Relaxed surfaces of BiDySe3 (Pnma)

Miller indices refer to the conventional cell with roughly a = 11.9 Å, b = 4.1 Å, c = 11.4 Å. A slab's termination, or an adsorbate's site, needn't be the most stable one. Unless it was free, the lattice is the bulk crystal's, which may come from another functional.

A (100) slab (4 Bi, 4 Dy and 12 Se atoms), relaxed in r2SCAN+rVV10:
20
Lattice="4.1266 0 0 0 11.1593 0 0 0 26.1253" pbc="T T F"
Se 3.095 8.891 7.51
Bi 1.032 10.549 8.271
Se 1.032 6.059 8.768
Se 3.095 1.762 9.543
Dy 3.095 7.363 10.114
Dy 1.032 3.752 10.302
Se 1.032 9.533 10.748
Se 3.095 4.991 11.69
Bi 3.095 0.565 12.081
Se 1.032 2.33 12.837
Se 3.095 7.909 13.288
Bi 1.032 6.145 14.045
Se 1.032 10.571 14.436
Se 3.095 3.953 15.377
Dy 3.095 9.332 15.824
Dy 1.032 1.783 16.012
Se 1.032 7.341 16.582
Se 3.095 0.48 17.357
Bi 3.095 4.969 17.854
Se 1.032 3.312 18.615

A (112) slab (16 Bi, 16 Dy and 48 Se atoms), relaxed in r2SCAN+rVV10 with the first 32 atoms held:
80
Lattice="12.068 0 0 -2.8221 13.5897 0 0 0 27.996" pbc="T T F"
Se 9.885 5.842 12.021
Dy 7.372 4.153 12.081
Dy 0.147 10.994 12.147
Se 0.93 3.783 12.158
Se 6.259 6.912 12.345
Bi 8.624 8.351 12.392
Bi 4.224 9.354 12.419
Se 6.589 10.793 12.467
Se 2.671 0.332 12.654
Dy 0.633 6.711 12.665
Dy 5.475 13.551 12.73
Se 2.962 11.862 12.791
Se 6.248 1.798 13.22
Bi 3.295 3.326 13.523
Se 11.113 0.262 13.769
Se 1.272 9.106 13.957
Se -1.903 10.812 14.039
Se 3.146 6.066 14.227
Bi 10.963 3.002 14.473
Se 8.011 4.53 14.776
Se 8.474 8.055 15.205
Se -0.481 5.996 15.342
Dy 5.961 6.366 15.266
Dy -1.264 13.207 15.331
Se 4.848 9.125 15.529
Bi 7.213 10.564 15.577
Bi 2.813 11.567 15.604
Se 5.178 13.006 15.651
Se 1.26 2.545 15.838
Dy -0.778 8.924 15.849
Dy 6.886 2.175 15.915
Se 4.373 0.486 15.975
Se 1.307 6.465 7.667
Se 6.237 1.829 7.841
Se 7.839 13.359 8.011
Bi -1.321 12.594 8.327
Se 11.323 3.545 8.798
Se 2.367 1.512 8.953
Dy 8.875 1.783 8.958
Se 7.723 4.682 9.179
Bi 10.149 5.921 9.245
Dy 1.707 8.618 9.208
Se 8.017 8.604 9.312
Se 1.141 11.574 9.398
Dy 1.903 4.466 9.487
Bi 5.863 7.053 9.571
Se 4.457 9.572 9.569
Dy 6.913 11.291 9.633
Bi 4.986 0.945 9.953
Se 4.887 13.078 10.099
Se -2.412 11.739 10.651
Se -0.5 8.591 10.836
Se 4.512 3.745 10.927
Se 2.785 6.786 10.926
Bi 0.322 0.932 11.362
Se 9.413 2.296 11.64
Se 4.845 4.032 16.356
Bi 1.869 5.396 16.634
Se 9.746 2.583 17.069
Se 8.651 13.132 17.07
Se -0.132 11.327 17.16
Se 1.781 8.178 17.345
Se 6.549 6.839 17.897
Bi 9.273 5.383 18.043
Dy 4.524 8.627 18.363
Se 6.979 10.345 18.427
Bi 5.573 12.865 18.425
Dy 0.287 1.862 18.509
Se 10.296 8.343 18.598
Se 3.42 11.314 18.684
Bi 4.109 0.407 18.751
Se 6.535 1.646 18.817
Dy -2.339 11.299 18.788
Dy 5.383 4.545 19.038
Se -0.176 4.816 19.043
Se 2.936 2.783 19.198
Bi 0.69 7.324 19.669
Se 3.597 6.558 19.985
Se 8.022 4.499 20.155
Se -1.938 13.452 20.329
